Relaxed structures from a DFT study of interstitial C at the coincidence interface of NiAl(110) with two sheets of graphene

They can include metastable forms and reference structures, such as a clean host or a free molecule. Learned potentials proposed many of the starting structures, and made any amorphous part.

A slab (Al54C80Ni54), relaxed in r2SCAN+rVV10 with the first 58 atoms held:
188
Lattice="8.5725 0 0 0 12.1234 0 0 0 30.2" pbc="T T F"
C 2.044 1.199 9.864
C 3.47 1.199 9.864
C 6.331 1.199 9.865
C 7.757 1.199 9.866
C 1.327 2.412 9.865
C 4.187 2.412 9.863
C 5.614 2.412 9.862
C 8.474 2.412 9.865
C 2.045 3.624 9.863
C 3.47 3.624 9.86
C 6.331 3.624 9.861
C 7.756 3.624 9.864
C 1.327 4.836 9.861
C 4.188 4.836 9.86
C 5.614 4.836 9.861
C 8.475 4.836 9.862
C 2.044 6.049 9.86
C 3.47 6.049 9.861
C 6.331 6.049 9.863
C 7.757 6.049 9.862
C 1.327 7.261 9.861
C 4.188 7.262 9.86
C 5.614 7.262 9.861
C 8.475 7.261 9.862
C 2.045 8.473 9.863
C 3.47 8.473 9.86
C 6.331 8.473 9.861
C 7.756 8.473 9.864
C 1.327 9.686 9.865
C 4.187 9.686 9.863
C 5.614 9.685 9.862
C 8.474 9.686 9.865
C 2.044 10.899 9.864
C 3.47 10.899 9.864
C 6.331 10.898 9.865
C 7.757 10.898 9.866
C 1.327 12.11 9.864
C 4.188 12.11 9.863
C 5.613 12.11 9.865
C 8.475 12.11 9.866
Al 0.838 2.009 13.417
Al 3.696 2.007 13.418
Al 6.553 2.006 13.42
Al 0.839 6.049 13.422
Al 3.695 6.049 13.416
Al 6.554 6.049 13.416
Al 0.838 10.088 13.417
Al 3.696 10.09 13.418
Al 6.553 10.091 13.42
Ni 2.267 4.027 13.597
Ni 5.124 4.03 13.598
Ni 7.98 4.028 13.596
Ni 2.267 8.07 13.597
Ni 5.124 8.068 13.598
Ni 7.98 8.07 13.596
Ni 2.263 12.11 13.598
Ni 5.123 12.11 13.597
Ni 7.985 12.11 13.596
C 0.616 1.159 6.488
C 2.041 1.159 6.488
C 4.903 1.159 6.488
C 6.327 1.159 6.488
C 2.76 2.372 6.485
C 4.184 2.372 6.485
C 7.046 2.372 6.485
C 8.471 2.372 6.485
C 0.616 3.584 6.484
C 2.041 3.584 6.484
C 4.903 3.584 6.483
C 6.327 3.584 6.484
C 2.76 4.796 6.484
C 4.184 4.796 6.485
C 7.046 4.796 6.485
C 8.471 4.796 6.485
C 0.616 6.009 6.488
C 2.041 6.009 6.488
C 4.903 6.009 6.488
C 6.327 6.009 6.488
C 2.76 7.221 6.492
C 4.184 7.221 6.492
C 7.046 7.221 6.492
C 8.471 7.221 6.492
C 0.616 8.434 6.495
C 2.041 8.433 6.495
C 4.903 8.434 6.495
C 6.327 8.433 6.495
C 2.76 9.646 6.496
C 4.184 9.646 6.496
C 7.046 9.646 6.496
C 8.471 9.646 6.497
C 0.616 10.858 6.495
C 2.041 10.858 6.495
C 4.903 10.858 6.495
C 6.327 10.858 6.495
C 2.76 12.07 6.492
C 4.184 12.07 6.492
C 7.046 12.07 6.492
C 8.471 12.07 6.492
Ni 2.266 2.008 15.534
Ni 5.124 2.007 15.534
Ni 7.982 2.008 15.534
Al 0.837 4.028 15.511
Al 3.695 4.028 15.512
Al 6.553 4.028 15.512
Ni 2.267 6.049 15.534
Ni 5.124 6.049 15.533
Ni 7.98 6.049 15.534
Al 0.837 8.069 15.511
Al 3.695 8.069 15.512
Al 6.553 8.069 15.512
Ni 2.266 10.09 15.534
Ni 5.124 10.09 15.534
Ni 7.982 10.09 15.534
Al 0.837 12.11 15.513
Al 3.695 12.11 15.511
Al 6.553 12.11 15.511
Al 0.837 2.008 17.545
Al 3.695 2.007 17.545
Al 6.553 2.007 17.545
Ni 2.266 4.028 17.526
Ni 5.124 4.028 17.526
Ni 7.981 4.028 17.526
Al 0.837 6.049 17.544
Al 3.695 6.049 17.545
Al 6.552 6.049 17.545
Ni 2.266 8.069 17.526
Ni 5.124 8.069 17.526
Ni 7.981 8.069 17.526
Al 0.837 10.09 17.545
Al 3.695 10.09 17.545
Al 6.553 10.09 17.545
Ni 2.266 12.11 17.526
Ni 5.124 12.11 17.525
Ni 7.981 12.11 17.526
Ni 2.266 2.007 19.573
Ni 5.124 2.007 19.573
Ni 7.981 2.007 19.573
Al 0.837 4.028 19.555
Al 3.695 4.028 19.555
Al 6.552 4.028 19.555
Ni 2.266 6.049 19.573
Ni 5.124 6.049 19.573
Ni 7.981 6.049 19.573
Al 0.837 8.069 19.555
Al 3.695 8.069 19.555
Al 6.552 8.069 19.555
Ni 2.266 10.09 19.573
Ni 5.124 10.09 19.573
Ni 7.981 10.09 19.573
Al 0.837 12.11 19.555
Al 3.695 12.11 19.555
Al 6.552 12.11 19.555
Al 0.837 2.007 21.586
Al 3.695 2.007 21.586
Al 6.552 2.007 21.586
Ni 2.266 4.028 21.569
Ni 5.124 4.028 21.569
Ni 7.981 4.028 21.569
Al 0.837 6.049 21.586
Al 3.695 6.049 21.586
Al 6.552 6.049 21.586
Ni 2.266 8.069 21.569
Ni 5.124 8.069 21.569
Ni 7.981 8.069 21.569
Al 0.837 10.09 21.586
Al 3.695 10.09 21.586
Al 6.552 10.09 21.586
Ni 2.266 12.11 21.569
Ni 5.124 12.11 21.569
Ni 7.981 12.11 21.569
Ni 2.266 2.007 23.497
Ni 5.124 2.007 23.497
Ni 7.981 2.007 23.497
Ni 2.266 6.048 23.497
Ni 5.124 6.049 23.497
Ni 7.981 6.049 23.497
Ni 2.266 10.09 23.497
Ni 5.124 10.09 23.497
Ni 7.981 10.09 23.497
Al 0.837 4.028 23.69
Al 3.695 4.028 23.69
Al 6.552 4.028 23.69
Al 0.837 8.069 23.69
Al 3.695 8.069 23.69
Al 6.552 8.069 23.69
Al 0.837 12.11 23.69
Al 3.695 12.11 23.69
Al 6.552 12.11 23.69

A slab (Al54C81Ni54), relaxed in r2SCAN+rVV10 with the first 58 atoms held:
189
Lattice="8.5725 0 0 0 12.1234 0 0 0 30.2" pbc="T T F"
C 2.044 1.199 9.864
C 3.47 1.199 9.864
C 6.331 1.199 9.865
C 7.757 1.199 9.866
C 1.327 2.412 9.865
C 4.187 2.412 9.863
C 5.614 2.412 9.862
C 8.474 2.412 9.865
C 2.045 3.624 9.863
C 3.47 3.624 9.86
C 6.331 3.624 9.861
C 7.756 3.624 9.864
C 1.327 4.836 9.861
C 4.188 4.836 9.86
C 5.614 4.836 9.861
C 8.475 4.836 9.862
C 2.044 6.049 9.86
C 3.47 6.049 9.861
C 6.331 6.049 9.863
C 7.757 6.049 9.862
C 1.327 7.261 9.861
C 4.188 7.262 9.86
C 5.614 7.262 9.861
C 8.475 7.261 9.862
C 2.045 8.473 9.863
C 3.47 8.473 9.86
C 6.331 8.473 9.861
C 7.756 8.473 9.864
C 1.327 9.686 9.865
C 4.187 9.686 9.863
C 5.614 9.685 9.862
C 8.474 9.686 9.865
C 2.044 10.899 9.864
C 3.47 10.899 9.864
C 6.331 10.898 9.865
C 7.757 10.898 9.866
C 1.327 12.11 9.864
C 4.188 12.11 9.863
C 5.613 12.11 9.865
C 8.475 12.11 9.866
Al 0.838 2.009 13.417
Al 3.696 2.007 13.418
Al 6.553 2.006 13.42
Al 0.839 6.049 13.422
Al 3.695 6.049 13.416
Al 6.554 6.049 13.416
Al 0.838 10.088 13.417
Al 3.696 10.09 13.418
Al 6.553 10.091 13.42
Ni 2.267 4.027 13.597
Ni 5.124 4.03 13.598
Ni 7.98 4.028 13.596
Ni 2.267 8.07 13.597
Ni 5.124 8.068 13.598
Ni 7.98 8.07 13.596
Ni 2.263 12.11 13.598
Ni 5.123 12.11 13.597
Ni 7.985 12.11 13.596
C 6.297 7.237 4.736
C 5.525 7.237 6.031
C 7.07 7.237 6.033
C 4.839 5.994 6.326
C 7.756 5.994 6.326
C 4.839 8.48 6.325
C 7.756 8.481 6.328
C 5.574 4.811 6.399
C 7.021 4.811 6.399
C 0.587 6.013 6.413
C 3.436 6.013 6.413
C 1.311 7.237 6.383
C 2.712 7.237 6.382
C 0.587 8.461 6.415
C 3.436 8.461 6.413
C 5.574 9.663 6.4
C 7.021 9.663 6.401
C 0.579 3.597 6.54
C 3.443 3.597 6.54
C 4.865 3.599 6.515
C 7.73 3.6 6.515
C 1.3 4.804 6.507
C 2.723 4.804 6.506
C 1.3 9.67 6.508
C 2.723 9.67 6.508
C 0.579 10.877 6.542
C 3.443 10.877 6.541
C 4.865 10.874 6.516
C 7.73 10.875 6.517
C 0.582 1.175 6.583
C 3.44 1.175 6.582
C 4.868 1.175 6.58
C 7.727 1.176 6.58
C 1.3 2.384 6.576
C 2.722 2.384 6.575
C 5.586 2.386 6.56
C 7.009 2.386 6.56
C 1.3 12.09 6.577
C 2.722 12.09 6.576
C 5.586 12.088 6.561
C 7.009 12.088 6.561
Ni 2.266 2.008 15.534
Ni 5.124 2.007 15.534
Ni 7.982 2.008 15.534
Al 0.837 4.028 15.511
Al 3.695 4.028 15.511
Al 6.553 4.028 15.511
Ni 2.267 6.049 15.534
Ni 5.124 6.049 15.533
Ni 7.981 6.049 15.534
Al 0.837 8.069 15.511
Al 3.695 8.069 15.512
Al 6.553 8.069 15.512
Ni 2.266 10.09 15.534
Ni 5.124 10.09 15.534
Ni 7.982 10.09 15.534
Al 0.837 12.11 15.512
Al 3.695 12.11 15.511
Al 6.553 12.11 15.51
Al 0.837 2.008 17.545
Al 3.695 2.007 17.545
Al 6.553 2.007 17.544
Ni 2.266 4.028 17.525
Ni 5.124 4.028 17.525
Ni 7.981 4.028 17.525
Al 0.837 6.049 17.544
Al 3.695 6.049 17.545
Al 6.552 6.049 17.545
Ni 2.266 8.069 17.525
Ni 5.124 8.069 17.526
Ni 7.981 8.069 17.526
Al 0.837 10.09 17.545
Al 3.695 10.09 17.545
Al 6.553 10.09 17.545
Ni 2.266 12.11 17.526
Ni 5.124 12.11 17.525
Ni 7.981 12.11 17.526
Ni 2.266 2.007 19.573
Ni 5.124 2.007 19.573
Ni 7.981 2.007 19.573
Al 0.837 4.028 19.555
Al 3.695 4.028 19.555
Al 6.553 4.028 19.555
Ni 2.266 6.049 19.573
Ni 5.124 6.049 19.573
Ni 7.981 6.049 19.573
Al 0.837 8.069 19.555
Al 3.695 8.069 19.555
Al 6.553 8.069 19.555
Ni 2.266 10.09 19.573
Ni 5.124 10.09 19.573
Ni 7.981 10.09 19.573
Al 0.837 12.11 19.555
Al 3.695 12.11 19.555
Al 6.552 12.11 19.555
Al 0.837 2.007 21.586
Al 3.695 2.007 21.586
Al 6.552 2.007 21.586
Ni 2.266 4.028 21.568
Ni 5.124 4.028 21.568
Ni 7.981 4.028 21.568
Al 0.837 6.049 21.586
Al 3.695 6.049 21.586
Al 6.553 6.049 21.586
Ni 2.266 8.069 21.568
Ni 5.124 8.069 21.568
Ni 7.981 8.069 21.568
Al 0.837 10.09 21.586
Al 3.695 10.09 21.586
Al 6.552 10.09 21.586
Ni 2.266 12.11 21.568
Ni 5.124 12.11 21.568
Ni 7.981 12.11 21.568
Ni 2.266 2.007 23.497
Ni 5.124 2.007 23.497
Ni 7.981 2.007 23.497
Ni 2.266 6.049 23.497
Ni 5.124 6.049 23.497
Ni 7.981 6.049 23.497
Ni 2.266 10.09 23.497
Ni 5.124 10.09 23.497
Ni 7.981 10.09 23.497
Al 0.837 4.028 23.69
Al 3.695 4.028 23.69
Al 6.552 4.028 23.69
Al 0.837 8.069 23.69
Al 3.695 8.069 23.69
Al 6.552 8.069 23.69
Al 0.837 12.11 23.69
Al 3.695 12.11 23.69
Al 6.552 12.11 23.69

A slab (Al54C81Ni54), relaxed in r2SCAN+rVV10 with the first 58 atoms held:
189
Lattice="8.5725 0 0 0 12.1234 0 0 0 30.2" pbc="T T F"
C 2.044 1.199 9.864
C 3.47 1.199 9.864
C 6.331 1.199 9.865
C 7.757 1.199 9.866
C 1.327 2.412 9.865
C 4.187 2.412 9.863
C 5.614 2.412 9.862
C 8.474 2.412 9.865
C 2.045 3.624 9.863
C 3.47 3.624 9.86
C 6.331 3.624 9.861
C 7.756 3.624 9.864
C 1.327 4.836 9.861
C 4.188 4.836 9.86
C 5.614 4.836 9.861
C 8.475 4.836 9.862
C 2.044 6.049 9.86
C 3.47 6.049 9.861
C 6.331 6.049 9.863
C 7.757 6.049 9.862
C 1.327 7.261 9.861
C 4.188 7.262 9.86
C 5.614 7.262 9.861
C 8.475 7.261 9.862
C 2.045 8.473 9.863
C 3.47 8.473 9.86
C 6.331 8.473 9.861
C 7.756 8.473 9.864
C 1.327 9.686 9.865
C 4.187 9.686 9.863
C 5.614 9.685 9.862
C 8.474 9.686 9.865
C 2.044 10.899 9.864
C 3.47 10.899 9.864
C 6.331 10.898 9.865
C 7.757 10.898 9.866
C 1.327 12.11 9.864
C 4.188 12.11 9.863
C 5.613 12.11 9.865
C 8.475 12.11 9.866
Al 0.838 2.009 13.417
Al 3.696 2.007 13.418
Al 6.553 2.006 13.42
Al 0.839 6.049 13.422
Al 3.695 6.049 13.416
Al 6.554 6.049 13.416
Al 0.838 10.088 13.417
Al 3.696 10.09 13.418
Al 6.553 10.091 13.42
Ni 2.267 4.027 13.597
Ni 5.124 4.03 13.598
Ni 7.98 4.028 13.596
Ni 2.267 8.07 13.597
Ni 5.124 8.068 13.598
Ni 7.98 8.07 13.596
Ni 2.263 12.11 13.598
Ni 5.123 12.11 13.597
Ni 7.985 12.11 13.596
C 5.455 9.726 5.53
C 1.178 0.021 6.426
C 2.61 0.01 6.419
C 5.487 0.033 6.405
C 6.902 0.039 6.416
C 3.332 1.233 6.449
C 4.765 1.223 6.444
C 3.331 6.09 6.441
C 4.765 6.1 6.436
C 7.623 6.079 6.448
C 1.178 7.302 6.419
C 2.611 7.314 6.412
C 5.487 7.291 6.397
C 6.901 7.285 6.409
C 0.438 8.509 6.392
C 3.304 8.522 6.381
C 7.603 8.495 6.385
C 4.779 8.572 6.365
C 1.163 9.723 6.386
C 2.574 9.724 6.38
C 6.814 9.724 6.367
C 0.439 10.938 6.397
C 3.304 10.925 6.385
C 4.78 10.876 6.369
C 7.603 10.952 6.389
C 0.474 1.239 6.458
C 7.623 1.245 6.456
C 1.194 2.449 6.48
C 2.624 2.443 6.475
C 5.482 2.448 6.474
C 6.904 2.453 6.478
C 0.478 3.662 6.487
C 3.341 3.662 6.482
C 4.764 3.662 6.481
C 7.624 3.662 6.487
C 1.194 4.874 6.475
C 2.624 4.88 6.471
C 5.482 4.875 6.469
C 6.904 4.871 6.473
C 0.474 6.085 6.451
C 5.459 9.723 7.094
Ni 2.266 2.008 15.533
Ni 5.124 2.007 15.534
Ni 7.982 2.008 15.534
Al 0.837 4.028 15.511
Al 3.695 4.028 15.512
Al 6.553 4.028 15.511
Ni 2.267 6.049 15.534
Ni 5.124 6.049 15.533
Ni 7.981 6.049 15.534
Al 0.837 8.069 15.511
Al 3.695 8.069 15.512
Al 6.553 8.069 15.512
Ni 2.266 10.09 15.534
Ni 5.124 10.09 15.533
Ni 7.982 10.09 15.534
Al 0.837 12.11 15.512
Al 3.695 12.11 15.511
Al 6.553 12.11 15.511
Al 0.837 2.008 17.545
Al 3.695 2.007 17.545
Al 6.553 2.007 17.544
Ni 2.266 4.028 17.525
Ni 5.124 4.028 17.525
Ni 7.981 4.028 17.525
Al 0.837 6.049 17.544
Al 3.695 6.049 17.545
Al 6.552 6.049 17.545
Ni 2.266 8.069 17.525
Ni 5.124 8.069 17.525
Ni 7.981 8.069 17.525
Al 0.837 10.09 17.545
Al 3.695 10.09 17.544
Al 6.553 10.09 17.544
Ni 2.266 12.11 17.526
Ni 5.124 12.11 17.525
Ni 7.981 12.11 17.526
Ni 2.266 2.007 19.573
Ni 5.124 2.007 19.573
Ni 7.981 2.007 19.573
Al 0.837 4.028 19.555
Al 3.695 4.028 19.555
Al 6.553 4.028 19.555
Ni 2.266 6.049 19.573
Ni 5.124 6.048 19.573
Ni 7.981 6.049 19.573
Al 0.837 8.069 19.555
Al 3.695 8.069 19.555
Al 6.553 8.069 19.555
Ni 2.266 10.09 19.573
Ni 5.124 10.09 19.573
Ni 7.981 10.09 19.573
Al 0.837 12.11 19.555
Al 3.695 12.11 19.555
Al 6.552 12.11 19.555
Al 0.837 2.007 21.586
Al 3.695 2.007 21.586
Al 6.552 2.007 21.586
Ni 2.266 4.028 21.568
Ni 5.124 4.028 21.568
Ni 7.981 4.028 21.568
Al 0.837 6.049 21.586
Al 3.695 6.048 21.586
Al 6.553 6.049 21.586
Ni 2.266 8.069 21.568
Ni 5.124 8.069 21.568
Ni 7.981 8.069 21.568
Al 0.837 10.09 21.586
Al 3.695 10.09 21.586
Al 6.552 10.09 21.586
Ni 2.266 12.11 21.568
Ni 5.124 12.11 21.568
Ni 7.981 12.11 21.568
Ni 2.266 2.007 23.496
Ni 5.124 2.007 23.496
Ni 7.981 2.007 23.496
Ni 2.266 6.048 23.496
Ni 5.124 6.048 23.496
Ni 7.981 6.048 23.496
Ni 2.266 10.09 23.496
Ni 5.124 10.09 23.496
Ni 7.981 10.09 23.496
Al 0.837 4.028 23.69
Al 3.695 4.028 23.69
Al 6.552 4.028 23.69
Al 0.837 8.069 23.69
Al 3.695 8.069 23.69
Al 6.553 8.069 23.69
Al 0.837 12.11 23.69
Al 3.695 12.11 23.69
Al 6.552 12.11 23.69

A slab (Al54C80Ni54), relaxed in r2SCAN+rVV10 with the first 58 atoms held:
188
Lattice="8.5725 0 0 0 12.1234 0 0 0 30.2" pbc="T T F"
C 2.044 1.199 9.864
C 3.47 1.199 9.864
C 6.331 1.199 9.865
C 7.757 1.199 9.866
C 1.327 2.412 9.865
C 4.187 2.412 9.863
C 5.614 2.412 9.862
C 8.474 2.412 9.865
C 2.045 3.624 9.863
C 3.47 3.624 9.86
C 6.331 3.624 9.861
C 7.756 3.624 9.864
C 1.327 4.836 9.861
C 4.188 4.836 9.86
C 5.614 4.836 9.861
C 8.475 4.836 9.862
C 2.044 6.049 9.86
C 3.47 6.049 9.861
C 6.331 6.049 9.863
C 7.757 6.049 9.862
C 1.327 7.261 9.861
C 4.188 7.262 9.86
C 5.614 7.262 9.861
C 8.475 7.261 9.862
C 2.045 8.473 9.863
C 3.47 8.473 9.86
C 6.331 8.473 9.861
C 7.756 8.473 9.864
C 1.327 9.686 9.865
C 4.187 9.686 9.863
C 5.614 9.685 9.862
C 8.474 9.686 9.865
C 2.044 10.899 9.864
C 3.47 10.899 9.864
C 6.331 10.898 9.865
C 7.757 10.898 9.866
C 1.327 12.11 9.864
C 4.188 12.11 9.863
C 5.613 12.11 9.865
C 8.475 12.11 9.866
Al 0.838 2.009 13.417
Al 3.696 2.007 13.418
Al 6.553 2.006 13.42
Al 0.839 6.049 13.422
Al 3.695 6.049 13.416
Al 6.554 6.049 13.416
Al 0.838 10.088 13.417
Al 3.696 10.09 13.418
Al 6.553 10.091 13.42
Ni 2.267 4.027 13.597
Ni 5.124 4.03 13.598
Ni 7.98 4.028 13.596
Ni 2.267 8.07 13.597
Ni 5.124 8.068 13.598
Ni 7.98 8.07 13.596
Ni 2.263 12.11 13.598
Ni 5.123 12.11 13.597
Ni 7.985 12.11 13.596
C 0.639 1.188 6.494
C 3.5 1.188 6.494
C 4.925 1.188 6.494
C 7.787 1.188 6.494
C 1.357 2.4 6.493
C 2.782 2.4 6.493
C 5.644 2.4 6.493
C 7.068 2.4 6.493
C 0.639 3.612 6.492
C 3.5 3.612 6.492
C 4.925 3.612 6.492
C 7.787 3.612 6.492
C 1.357 4.825 6.492
C 2.782 4.825 6.491
C 5.644 4.825 6.492
C 7.068 4.825 6.492
C 0.639 6.037 6.492
C 3.5 6.037 6.491
C 4.925 6.037 6.491
C 7.787 6.037 6.492
C 1.357 7.249 6.492
C 2.782 7.249 6.492
C 5.644 7.249 6.492
C 7.068 7.249 6.492
C 0.639 8.462 6.492
C 3.5 8.462 6.492
C 4.925 8.462 6.492
C 7.787 8.462 6.493
C 1.357 9.674 6.493
C 2.782 9.674 6.493
C 5.644 9.674 6.493
C 7.068 9.674 6.493
C 0.639 10.886 6.494
C 3.5 10.886 6.494
C 4.925 10.886 6.494
C 7.787 10.886 6.494
C 1.357 12.099 6.494
C 2.782 12.099 6.494
C 5.644 12.099 6.494
C 7.068 12.099 6.494
Ni 2.266 2.008 15.533
Ni 5.124 2.007 15.534
Ni 7.982 2.008 15.534
Al 0.837 4.028 15.511
Al 3.695 4.028 15.512
Al 6.553 4.028 15.511
Ni 2.267 6.049 15.534
Ni 5.124 6.049 15.533
Ni 7.981 6.049 15.534
Al 0.837 8.069 15.511
Al 3.695 8.069 15.512
Al 6.553 8.069 15.512
Ni 2.266 10.09 15.534
Ni 5.124 10.09 15.534
Ni 7.982 10.09 15.534
Al 0.837 12.11 15.512
Al 3.695 12.11 15.511
Al 6.553 12.11 15.51
Al 0.837 2.008 17.545
Al 3.695 2.007 17.545
Al 6.553 2.007 17.544
Ni 2.266 4.028 17.525
Ni 5.124 4.028 17.525
Ni 7.981 4.028 17.525
Al 0.837 6.049 17.544
Al 3.695 6.049 17.545
Al 6.552 6.049 17.545
Ni 2.266 8.069 17.525
Ni 5.124 8.069 17.526
Ni 7.981 8.069 17.525
Al 0.837 10.09 17.545
Al 3.695 10.09 17.545
Al 6.553 10.09 17.544
Ni 2.266 12.11 17.526
Ni 5.124 12.11 17.525
Ni 7.981 12.11 17.526
Ni 2.266 2.007 19.573
Ni 5.124 2.007 19.573
Ni 7.981 2.007 19.573
Al 0.837 4.028 19.555
Al 3.695 4.028 19.555
Al 6.553 4.028 19.555
Ni 2.266 6.049 19.573
Ni 5.124 6.049 19.573
Ni 7.981 6.049 19.573
Al 0.837 8.069 19.555
Al 3.695 8.069 19.555
Al 6.553 8.069 19.555
Ni 2.266 10.09 19.573
Ni 5.124 10.09 19.573
Ni 7.981 10.09 19.573
Al 0.837 12.11 19.555
Al 3.695 12.11 19.555
Al 6.552 12.11 19.555
Al 0.837 2.007 21.586
Al 3.695 2.007 21.586
Al 6.553 2.007 21.586
Ni 2.266 4.028 21.568
Ni 5.124 4.028 21.568
Ni 7.981 4.028 21.568
Al 0.837 6.049 21.586
Al 3.695 6.049 21.586
Al 6.553 6.049 21.586
Ni 2.266 8.069 21.568
Ni 5.124 8.069 21.568
Ni 7.981 8.069 21.568
Al 0.837 10.09 21.586
Al 3.695 10.09 21.586
Al 6.553 10.09 21.586
Ni 2.266 12.11 21.568
Ni 5.124 12.11 21.568
Ni 7.981 12.11 21.568
Ni 2.266 2.007 23.496
Ni 5.124 2.007 23.496
Ni 7.981 2.007 23.496
Ni 2.266 6.049 23.496
Ni 5.124 6.049 23.496
Ni 7.981 6.049 23.496
Ni 2.266 10.09 23.496
Ni 5.124 10.09 23.496
Ni 7.981 10.09 23.496
Al 0.837 4.028 23.69
Al 3.695 4.028 23.69
Al 6.552 4.028 23.69
Al 0.837 8.069 23.69
Al 3.695 8.069 23.69
Al 6.553 8.069 23.69
Al 0.837 12.11 23.69
Al 3.695 12.11 23.69
Al 6.552 12.11 23.69
